Relaxed structures from a DFT study of Re on Ir's site at the intrinsic stacking fault on (111) in Ir (Fm-3m)

They can include metastable forms and reference structures, such as a clean host or a free molecule. Learned potentials proposed many of the starting structures, and made any amorphous part.

A guest at one site (Ir131Re), relaxed in r2SCAN:
132
Lattice="8.1569 -4.7094 0 0 9.4187 0 0 0 24.4309" pbc="T T T"
Ir 5.438 -3.139 2.214
Ir 1.359 -0.784 2.216
Ir 4.081 -0.786 2.219
Ir 6.797 -0.785 2.214
Ir 0.001 1.569 2.216
Ir 2.718 1.569 2.216
Ir 5.438 1.57 2.214
Ir 1.359 3.927 2.219
Ir 4.078 3.924 2.214
Ir 6.795 3.923 2.219
Ir 0 6.279 2.214
Ir 2.719 6.279 2.214
Ir 6.799 -3.924 4.436
Ir 2.718 -1.569 4.436
Ir 5.437 -1.569 4.434
Ir 1.359 0.785 4.44
Ir 4.077 0.785 4.436
Ir 6.797 0.785 4.436
Ir 0 3.138 4.436
Ir 2.719 3.138 4.436
Ir 5.439 3.14 4.434
Ir 1.359 5.493 4.434
Ir 4.078 5.494 4.436
Ir 0.001 7.85 4.436
Ir 6.788 -2.349 6.642
Ir 4.088 2.36 6.642
Ir 1.359 7.053 6.642
Ir 4.077 -2.354 6.662
Ir 0.001 0.001 6.667
Ir 2.717 0.001 6.667
Ir 5.436 0.001 6.662
Ir 1.359 2.353 6.667
Ir 6.799 2.355 6.662
Ir 0 4.707 6.662
Ir 2.719 4.707 6.662
Ir 5.439 4.711 6.662
Ir 5.44 -3.138 8.875
Ir 1.359 -0.767 8.905
Ir 4.083 -0.788 8.874
Ir 6.797 -0.788 8.875
Ir 0.016 1.561 8.905
Ir 2.703 1.561 8.905
Ir 5.435 1.571 8.875
Ir 1.359 3.93 8.874
Ir 4.078 3.922 8.875
Ir 6.792 3.922 8.874
Ir 0.003 6.281 8.875
Ir 2.716 6.281 8.875
Ir 6.81 -3.926 11.089
Ir 2.714 -1.558 11.089
Ir 5.439 -1.57 11.087
Re 1.359 0.785 11.11
Ir 4.065 0.783 11.089
Ir 6.797 0.785 11.089
Ir 0.008 3.129 11.089
Ir 2.711 3.129 11.089
Ir 5.437 3.139 11.087
Ir 1.359 5.495 11.087
Ir 4.078 5.494 11.089
Ir 0.005 7.861 11.089
Ir 8.154 -3.138 13.302
Ir 4.085 -0.788 13.34
Ir 6.798 -0.784 13.331
Ir 2.721 1.571 13.302
Ir 5.438 1.569 13.331
Ir 8.156 1.57 13.331
Ir 1.359 3.932 13.34
Ir 4.078 3.925 13.331
Ir 6.791 3.921 13.34
Ir 2.72 6.28 13.331
Ir 5.438 6.278 13.331
Ir 1.359 8.631 13.302
Ir 2.721 -1.566 15.545
Ir 5.442 -1.572 15.548
Ir 1.359 0.785 15.546
Ir 4.076 0.781 15.545
Ir 6.797 0.785 15.546
Ir 0.004 3.14 15.545
Ir 2.715 3.14 15.545
Ir 5.434 3.137 15.548
Ir 8.155 3.143 15.545
Ir 1.359 5.498 15.548
Ir 4.078 5.494 15.546
Ir 6.799 5.491 15.545
Ir 4.079 -2.355 17.762
Ir 6.798 -2.355 17.76
Ir 0 0 17.758
Ir 2.719 0 17.758
Ir 5.439 -0.001 17.762
Ir 1.359 2.355 17.758
Ir 4.077 2.354 17.76
Ir 6.797 2.354 17.762
Ir 0 4.71 17.762
Ir 2.719 4.71 17.762
Ir 5.437 4.709 17.762
Ir 1.359 7.065 17.76
Ir 5.437 -3.139 19.985
Ir 1.359 -0.784 19.985
Ir 4.078 -0.785 19.986
Ir 6.796 -0.785 19.985
Ir 0.001 1.569 19.985
Ir 2.718 1.569 19.985
Ir 5.439 1.571 19.985
Ir 1.359 3.924 19.986
Ir 4.08 3.925 19.985
Ir 6.798 3.925 19.986
Ir 0 6.278 19.985
Ir 2.718 6.278 19.985
Ir 6.798 -3.924 22.206
Ir 2.719 -1.57 22.206
Ir 5.438 -1.57 22.206
Ir 1.359 0.785 22.203
Ir 4.078 0.785 22.206
Ir 6.797 0.785 22.206
Ir 0 3.139 22.206
Ir 2.719 3.139 22.206
Ir 5.438 3.14 22.206
Ir 1.359 5.494 22.206
Ir 4.078 5.494 22.206
Ir 0 7.849 22.206
Ir 4.078 -2.354 24.426
Ir 6.798 -2.355 24.425
Ir 0.001 0 24.427
Ir 2.718 0 24.427
Ir 5.438 0 24.426
Ir 1.359 2.354 24.427
Ir 4.078 2.355 24.425
Ir 6.797 2.355 24.426
Ir 0 4.709 24.426
Ir 2.719 4.709 24.426
Ir 5.438 4.709 24.426
Ir 1.359 7.064 24.425

A guest at one site (Ir131Re), relaxed in r2SCAN:
132
Lattice="8.1569 -4.7094 0 0 9.4187 0 0 0 24.4309" pbc="T T T"
Ir 5.439 -0.001 -0.002
Ir 2.719 4.711 -0.002
Ir 8.156 4.709 -0.002
Ir 5.438 -3.14 2.216
Ir 1.36 -0.785 2.214
Ir 4.078 -0.785 2.214
Ir 6.797 -0.785 2.214
Ir 0.001 1.57 2.214
Ir 2.719 1.57 2.219
Ir 5.437 1.57 2.214
Ir 1.36 3.924 2.214
Ir 4.078 3.924 2.214
Ir 6.798 3.925 2.214
Ir 0 6.279 2.216
Ir 2.719 6.279 2.214
Ir 6.799 -3.923 4.437
Ir 5.436 -1.569 4.437
Ir 8.15 -1.566 4.421
Ir 1.362 0.786 4.44
Ir 4.076 0.786 4.44
Ir 6.795 0.786 4.437
Ir 2.719 3.137 4.44
Ir 5.445 3.144 4.421
Ir 1.359 5.492 4.437
Ir 4.079 5.492 4.437
Ir 0.002 7.85 4.437
Ir 2.719 7.841 4.421
Ir 6.797 -2.354 6.661
Ir 2.719 0.012 6.675
Ir 5.443 -0.003 6.658
Ir 8.156 0 6.661
Ir 1.37 2.349 6.675
Ir 4.068 2.349 6.675
Ir 6.798 2.356 6.661
Ir 2.719 4.715 6.658
Ir 5.439 4.709 6.661
Ir 8.152 4.706 6.658
Ir 1.36 7.063 6.661
Ir 4.078 7.063 6.661
Ir 5.438 -3.14 8.876
Ir 1.373 -0.763 8.875
Ir 4.065 -0.763 8.875
Ir 6.798 -0.785 8.872
Ir 0.025 1.571 8.875
Re 2.719 1.57 8.898
Ir 5.412 1.571 8.875
Ir 1.371 3.902 8.875
Ir 4.067 3.902 8.875
Ir 6.797 3.924 8.872
Ir 0 6.279 8.876
Ir 2.719 6.28 8.872
Ir 5.439 -1.57 11.084
Ir 8.153 -1.567 11.095
Ir 1.356 0.783 11.073
Ir 4.082 0.783 11.073
Ir 6.798 0.784 11.084
Ir 2.719 3.143 11.073
Ir 5.442 3.142 11.095
Ir 8.156 3.139 11.084
Ir 1.36 5.495 11.084
Ir 4.078 5.495 11.084
Ir 6.797 5.494 11.084
Ir 2.719 7.844 11.095
Ir 5.438 -3.14 13.331
Ir 8.155 -3.138 13.334
Ir 4.078 -0.787 13.334
Ir 6.796 -0.784 13.334
Ir 2.719 1.57 13.329
Ir 5.44 1.572 13.334
Ir 1.357 3.925 13.334
Ir 4.081 3.925 13.334
Ir 6.799 3.925 13.334
Ir 0 6.279 13.331
Ir 2.719 6.278 13.334
Ir 1.36 8.631 13.334
Ir 6.799 -3.924 15.546
Ir 5.437 -1.569 15.546
Ir 1.36 0.785 15.544
Ir 4.078 0.785 15.544
Ir 6.796 0.786 15.546
Ir 2.719 3.139 15.544
Ir 1.36 5.493 15.546
Ir 4.078 5.493 15.546
Ir 0.001 7.85 15.546
Ir 2.719 -1.57 15.552
Ir 0 3.14 15.552
Ir 5.438 3.14 15.552
Ir 4.079 -2.355 17.762
Ir 6.797 -2.355 17.762
Ir 0 0 17.761
Ir 2.719 0.001 17.762
Ir 5.438 0 17.761
Ir 1.36 2.354 17.762
Ir 4.078 2.354 17.762
Ir 6.798 2.354 17.762
Ir 0 4.71 17.762
Ir 2.719 4.709 17.761
Ir 5.438 4.71 17.762
Ir 1.359 7.064 17.762
Ir 5.438 -3.14 19.985
Ir 1.359 -0.785 19.987
Ir 4.078 -0.785 19.987
Ir 6.797 -0.785 19.986
Ir 0 1.57 19.987
Ir 2.719 1.57 19.984
Ir 5.438 1.57 19.987
Ir 1.36 3.924 19.987
Ir 4.078 3.924 19.987
Ir 6.797 3.925 19.986
Ir 0 6.279 19.985
Ir 2.719 6.279 19.986
Ir 6.797 -3.924 22.206
Ir 2.719 -1.57 22.205
Ir 5.438 -1.57 22.206
Ir 1.36 0.785 22.205
Ir 4.078 0.785 22.205
Ir 6.797 0.785 22.206
Ir 0 3.139 22.205
Ir 2.719 3.139 22.205
Ir 5.438 3.139 22.205
Ir 1.36 5.494 22.206
Ir 4.078 5.494 22.206
Ir 0 7.849 22.206
Ir 4.078 -2.355 24.424
Ir 6.797 -2.355 24.424
Ir 2.719 0.001 24.426
Ir 1.36 2.354 24.426
Ir 4.078 2.354 24.426
Ir 6.798 2.355 24.424
Ir 0 4.709 24.424
Ir 5.438 4.709 24.424
Ir 1.359 7.064 24.424

A guest at one site (Ir131Re), relaxed in r2SCAN:
132
Lattice="8.1569 -4.7094 0 0 9.4187 0 0 0 24.4309" pbc="T T T"
Ir 0 0 -0.002
Ir 5.43 -3.135 2.201
Ir 1.357 -0.784 2.219
Ir 4.077 -0.784 2.217
Ir 6.797 -0.787 2.217
Ir 0 1.567 2.219
Ir 2.727 1.574 2.201
Ir 5.44 1.571 2.217
Ir 1.36 3.922 2.217
Ir 4.08 3.926 2.217
Ir 6.8 3.926 2.219
Ir 0 6.27 2.201
Ir 2.717 6.28 2.217
Ir 2.724 -1.573 4.432
Ir 5.437 -1.571 4.436
Ir 4.078 0.787 4.436
Ir 6.799 0.784 4.436
Ir 0 3.146 4.432
Ir 2.72 3.138 4.436
Ir 5.432 3.136 4.432
Ir 1.358 5.494 4.436
Ir 4.079 5.496 4.436
Ir 6.808 -3.931 4.451
Ir 1.349 0.779 4.451
Ir 0 7.861 4.451
Ir 4.078 -2.354 6.659
Ir 6.808 -2.373 6.658
Re 0 0 6.657
Ir 2.698 0.001 6.658
Ir 5.438 0 6.659
Ir 1.349 2.336 6.658
Ir 4.079 2.355 6.659
Ir 6.808 2.373 6.658
Ir 0 4.709 6.659
Ir 2.719 4.709 6.659
Ir 5.459 4.71 6.658
Ir 1.348 7.082 6.658
Ir 5.433 -3.137 8.876
Ir 1.346 -0.777 8.855
Ir 4.077 -0.786 8.872
Ir 6.799 -0.786 8.872
Ir 0 1.554 8.855
Ir 2.724 1.573 8.876
Ir 5.438 1.571 8.872
Ir 1.358 3.924 8.872
Ir 4.08 3.924 8.872
Ir 6.811 3.932 8.855
Ir 0 6.273 8.876
Ir 2.719 6.281 8.872
Ir 6.8 -3.926 11.082
Ir 2.727 -1.574 11.105
Ir 5.44 -1.57 11.086
Ir 1.357 0.784 11.082
Ir 4.077 0.784 11.086
Ir 6.797 0.787 11.086
Ir 0 3.148 11.105
Ir 2.717 3.139 11.086
Ir 5.43 3.135 11.105
Ir 1.36 5.496 11.086
Ir 4.08 5.493 11.086
Ir 0 7.852 11.082
Ir 5.437 -3.139 13.334
Ir 1.36 -0.785 13.33
Ir 4.079 -0.784 13.337
Ir 6.797 -0.785 13.337
Ir 0 1.57 13.33
Ir 2.72 1.57 13.334
Ir 5.438 1.569 13.337
Ir 1.36 3.925 13.337
Ir 4.078 3.925 13.337
Ir 6.797 3.924 13.33
Ir 0 6.278 13.334
Ir 2.719 6.279 13.337
Ir 6.799 -3.925 15.546
Ir 2.719 -1.57 15.549
Ir 5.438 -1.57 15.548
Ir 1.358 0.784 15.546
Ir 4.078 0.785 15.548
Ir 6.798 0.785 15.548
Ir 0 3.14 15.549
Ir 2.719 3.139 15.548
Ir 5.438 3.14 15.549
Ir 1.359 5.494 15.548
Ir 4.079 5.495 15.548
Ir 0 7.85 15.546
Ir 4.078 -2.355 17.762
Ir 6.798 -2.355 17.763
Ir 0 0 17.761
Ir 2.718 0 17.763
Ir 5.438 0 17.761
Ir 1.359 2.354 17.763
Ir 4.078 2.355 17.762
Ir 6.798 2.355 17.763
Ir 0 4.709 17.762
Ir 2.719 4.709 17.761
Ir 5.439 4.709 17.763
Ir 1.359 7.065 17.763
Ir 5.437 -3.139 19.985
Ir 1.359 -0.785 19.987
Ir 4.079 -0.785 19.987
Ir 6.798 -0.784 19.987
Ir 0 1.569 19.987
Ir 2.719 1.57 19.985
Ir 5.437 1.57 19.987
Ir 1.359 3.925 19.987
Ir 4.078 3.924 19.987
Ir 6.798 3.925 19.987
Ir 0 6.279 19.985
Ir 2.719 6.279 19.987
Ir 6.798 -3.925 22.206
Ir 2.721 -1.571 22.209
Ir 5.437 -1.57 22.204
Ir 1.359 0.784 22.206
Ir 4.079 0.785 22.204
Ir 6.798 0.784 22.204
Ir 0 3.141 22.209
Ir 2.72 3.14 22.204
Ir 5.436 3.139 22.209
Ir 1.359 5.494 22.204
Ir 4.078 5.495 22.204
Ir 0 7.85 22.206
Ir 4.077 -2.354 24.424
Ir 6.797 -2.355 24.425
Ir 2.718 0 24.425
Ir 5.438 0 24.426
Ir 1.359 2.354 24.425
Ir 4.08 2.355 24.424
Ir 6.798 2.355 24.425
Ir 0 4.708 24.424
Ir 2.719 4.709 24.426
Ir 5.438 4.71 24.425
Ir 1.359 7.064 24.425

A guest at one site (Ir131Re), relaxed in r2SCAN:
132
Lattice="8.1569 -4.7094 0 0 9.4187 0 0 0 24.4309" pbc="T T T"
Ir 2.719 0.012 0.012
Ir 1.37 2.349 0.012
Ir 4.068 2.349 0.012
Ir 5.438 -3.14 2.215
Ir 1.371 -0.766 2.215
Ir 4.067 -0.766 2.215
Ir 6.798 -0.785 2.215
Ir 0.022 1.57 2.215
Re 2.719 1.57 2.215
Ir 5.416 1.57 2.215
Ir 1.371 3.905 2.215
Ir 4.067 3.905 2.215
Ir 6.797 3.924 2.215
Ir 0 6.279 2.215
Ir 2.719 6.279 2.215
Ir 5.439 -1.568 4.434
Ir 8.151 -1.567 4.437
Ir 1.37 0.791 4.418
Ir 4.068 0.791 4.418
Ir 6.797 0.783 4.434
Ir 2.719 3.128 4.418
Ir 5.443 3.143 4.437
Ir 8.156 3.141 4.434
Ir 1.361 5.495 4.434
Ir 4.077 5.495 4.434
Ir 6.798 5.492 4.434
Ir 2.719 7.843 4.437
Ir 4.078 -2.352 6.657
Ir 6.799 -2.356 6.657
Ir 2.719 0.002 6.655
Ir 5.446 -0.005 6.674
Ir 1.362 2.353 6.655
Ir 4.076 2.353 6.655
Ir 6.795 2.354 6.657
Ir 0.002 4.708 6.657
Ir 2.719 4.719 6.674
Ir 5.436 4.708 6.657
Ir 8.148 4.704 6.674
Ir 1.36 7.066 6.657
Ir 5.438 -3.14 8.874
Ir 1.36 -0.784 8.875
Ir 4.078 -0.784 8.875
Ir 6.799 -0.786 8.876
Ir 0.001 1.57 8.875
Ir 2.719 1.57 8.87
Ir 5.437 1.57 8.875
Ir 1.36 3.924 8.875
Ir 4.078 3.924 8.875
Ir 6.796 3.923 8.876
Ir 0 6.279 8.874
Ir 2.719 6.281 8.876
Ir 6.798 -3.925 11.089
Ir 5.438 -1.569 11.089
Ir 8.155 -1.569 11.085
Ir 1.36 0.785 11.087
Ir 4.077 0.785 11.087
Ir 6.797 0.784 11.089
Ir 2.719 3.138 11.087
Ir 5.44 3.141 11.085
Ir 1.36 5.494 11.089
Ir 4.078 5.494 11.089
Ir 0 7.849 11.089
Ir 2.719 7.847 11.085
Ir 5.438 -3.14 13.334
Ir 1.359 -0.785 13.333
Ir 4.079 -0.785 13.333
Ir 6.797 -0.785 13.335
Ir 0 1.57 13.333
Ir 2.719 1.57 13.331
Ir 5.438 1.57 13.333
Ir 1.36 3.924 13.333
Ir 4.078 3.924 13.333
Ir 6.798 3.925 13.335
Ir 0 6.279 13.334
Ir 2.719 6.278 13.335
Ir 6.797 -3.924 15.547
Ir 2.719 -1.57 15.547
Ir 5.438 -1.57 15.547
Ir 1.36 0.785 15.547
Ir 4.078 0.785 15.547
Ir 6.798 0.785 15.547
Ir 0 3.139 15.547
Ir 2.719 3.139 15.547
Ir 5.438 3.139 15.547
Ir 1.359 5.494 15.547
Ir 4.079 5.494 15.547
Ir 0 7.849 15.547
Ir 4.078 -2.355 17.76
Ir 6.797 -2.354 17.76
Ir 2.719 0.001 17.762
Ir 5.44 -0.001 17.765
Ir 1.36 2.354 17.762
Ir 4.078 2.354 17.762
Ir 6.797 2.355 17.76
Ir -0.001 4.709 17.76
Ir 2.719 4.712 17.765
Ir 5.439 4.709 17.76
Ir 8.155 4.708 17.765
Ir 1.36 7.064 17.76
Ir 5.438 -3.14 19.987
Ir 1.36 -0.785 19.985
Ir 4.078 -0.785 19.985
Ir 6.796 -0.784 19.984
Ir 0 1.57 19.985
Ir 2.719 1.57 19.99
Ir 5.438 1.57 19.985
Ir 1.359 3.924 19.985
Ir 4.078 3.924 19.985
Ir 6.799 3.925 19.984
Ir 0 6.279 19.987
Ir 2.719 6.278 19.984
Ir 6.799 -3.924 22.207
Ir 5.436 -1.569 22.207
Ir 8.149 -1.565 22.191
Ir 1.362 0.786 22.21
Ir 4.076 0.786 22.21
Ir 6.796 0.786 22.207
Ir 2.719 3.137 22.21
Ir 5.446 3.144 22.191
Ir 1.36 5.492 22.207
Ir 4.078 5.492 22.207
Ir 2.719 7.84 22.191
Ir 0.002 7.85 22.207
Ir 4.077 -2.354 24.427
Ir 6.798 -2.353 24.427
Ir 5.443 -0.003 24.424
Ir 6.796 2.356 24.427
Ir -0.001 4.708 24.427
Ir 2.719 4.716 24.424
Ir 5.439 4.708 24.427
Ir 8.151 4.706 24.424
Ir 1.361 7.064 24.427

A guest at one site (Ir131Re), relaxed in r2SCAN:
132
Lattice="8.1569 -4.7094 0 0 9.4187 0 0 0 24.4309" pbc="T T T"
Ir 5.433 -3.136 2.217
Ir 1.349 -0.779 2.198
Ir 4.078 -0.787 2.214
Ir 6.799 -0.785 2.214
Ir 0 1.558 2.198
Ir 2.724 1.573 2.217
Ir 5.437 1.571 2.214
Ir 1.358 3.924 2.214
Ir 4.079 3.923 2.214
Ir 6.808 3.93 2.198
Ir 0 6.273 2.217
Ir 2.72 6.281 2.214
Ir 6.8 -3.926 4.431
Ir 5.44 -1.571 4.433
Ir 1.357 0.784 4.431
Ir 4.077 0.784 4.433
Ir 6.797 0.787 4.433
Ir 2.717 3.139 4.433
Ir 1.36 5.496 4.433
Ir 4.08 5.493 4.433
Ir 0 7.851 4.431
Ir 2.727 -1.575 4.45
Ir 0 3.149 4.45
Ir 5.43 3.135 4.45
Ir 4.079 -2.355 6.661
Ir 6.798 -2.355 6.66
Ir 0 0 6.656
Ir 2.718 0 6.66
Ir 5.438 0 6.659
Ir 1.359 2.354 6.66
Ir 4.078 2.354 6.661
Ir 6.797 2.355 6.66
Ir 0 4.71 6.661
Ir 2.719 4.709 6.659
Ir 5.438 4.709 6.66
Ir 1.36 7.065 6.66
Ir 5.436 -3.139 8.871
Ir 1.359 -0.785 8.874
Ir 4.079 -0.785 8.876
Ir 6.797 -0.785 8.876
Ir 0 1.569 8.874
Ir 2.721 1.571 8.871
Ir 5.438 1.57 8.876
Ir 1.359 3.925 8.876
Ir 4.078 3.924 8.876
Ir 6.798 3.925 8.874
Ir 0 6.277 8.871
Ir 2.719 6.279 8.876
Ir 6.798 -3.925 11.087
Ir 2.718 -1.569 11.089
Ir 5.438 -1.57 11.087
Ir 1.359 0.785 11.087
Ir 4.078 0.785 11.087
Ir 6.798 0.785 11.087
Ir 0 3.139 11.089
Ir 2.719 3.139 11.087
Ir 5.439 3.14 11.089
Ir 1.359 5.494 11.087
Ir 4.079 5.495 11.087
Ir 0 7.85 11.087
Ir 5.439 -3.14 13.332
Ir 1.359 -0.785 13.334
Ir 4.078 -0.785 13.334
Ir 6.798 -0.785 13.334
Ir 0 1.569 13.334
Ir 2.718 1.569 13.332
Ir 5.438 1.57 13.334
Ir 1.359 3.924 13.334
Ir 4.079 3.924 13.334
Ir 6.798 3.925 13.334
Ir 0 6.28 13.332
Ir 2.719 6.279 13.334
Ir 6.798 -3.925 15.547
Ir 5.438 -1.57 15.545
Ir 1.359 0.785 15.547
Ir 4.079 0.785 15.545
Ir 6.797 0.785 15.545
Ir 2.719 3.14 15.545
Ir 1.359 5.494 15.545
Ir 4.078 5.494 15.545
Ir 0 7.85 15.547
Ir 2.721 -1.571 15.55
Ir 0 3.142 15.55
Ir 5.436 3.139 15.55
Ir 4.078 -2.354 17.76
Ir 6.797 -2.355 17.761
Ir 0 0 17.766
Ir 2.718 0 17.761
Ir 5.438 0 17.762
Ir 1.36 2.354 17.761
Ir 4.079 2.355 17.76
Ir 6.798 2.355 17.761
Ir 0 4.709 17.76
Ir 2.719 4.709 17.762
Ir 5.438 4.71 17.761
Ir 1.359 7.064 17.761
Ir 5.43 -3.135 19.971
Ir 1.357 -0.784 19.99
Ir 4.077 -0.784 19.988
Ir 6.797 -0.787 19.988
Ir 0 1.567 19.99
Ir 2.727 1.575 19.971
Ir 5.44 1.571 19.988
Ir 1.36 3.922 19.988
Ir 4.08 3.926 19.988
Ir 6.8 3.926 19.99
Ir 0 6.27 19.971
Ir 2.717 6.28 19.988
Ir 6.808 -3.93 22.223
Ir 2.724 -1.573 22.204
Ir 5.437 -1.571 22.208
Ir 1.349 0.779 22.223
Ir 4.078 0.787 22.208
Ir 6.799 0.785 22.208
Ir 0 3.146 22.204
Ir 2.72 3.138 22.208
Ir 5.433 3.136 22.204
Ir 1.358 5.494 22.208
Ir 4.079 5.496 22.208
Ir 0 7.861 22.223
Ir 4.078 -2.355 24.426
Ir 6.808 -2.374 24.426
Re 0 0 24.426
Ir 2.697 0 24.426
Ir 5.438 0 24.426
Ir 1.348 2.336 24.426
Ir 4.078 2.355 24.426
Ir 6.808 2.374 24.426
Ir 0 4.709 24.426
Ir 2.719 4.709 24.426
Ir 5.46 4.709 24.426
Ir 1.348 7.083 24.426
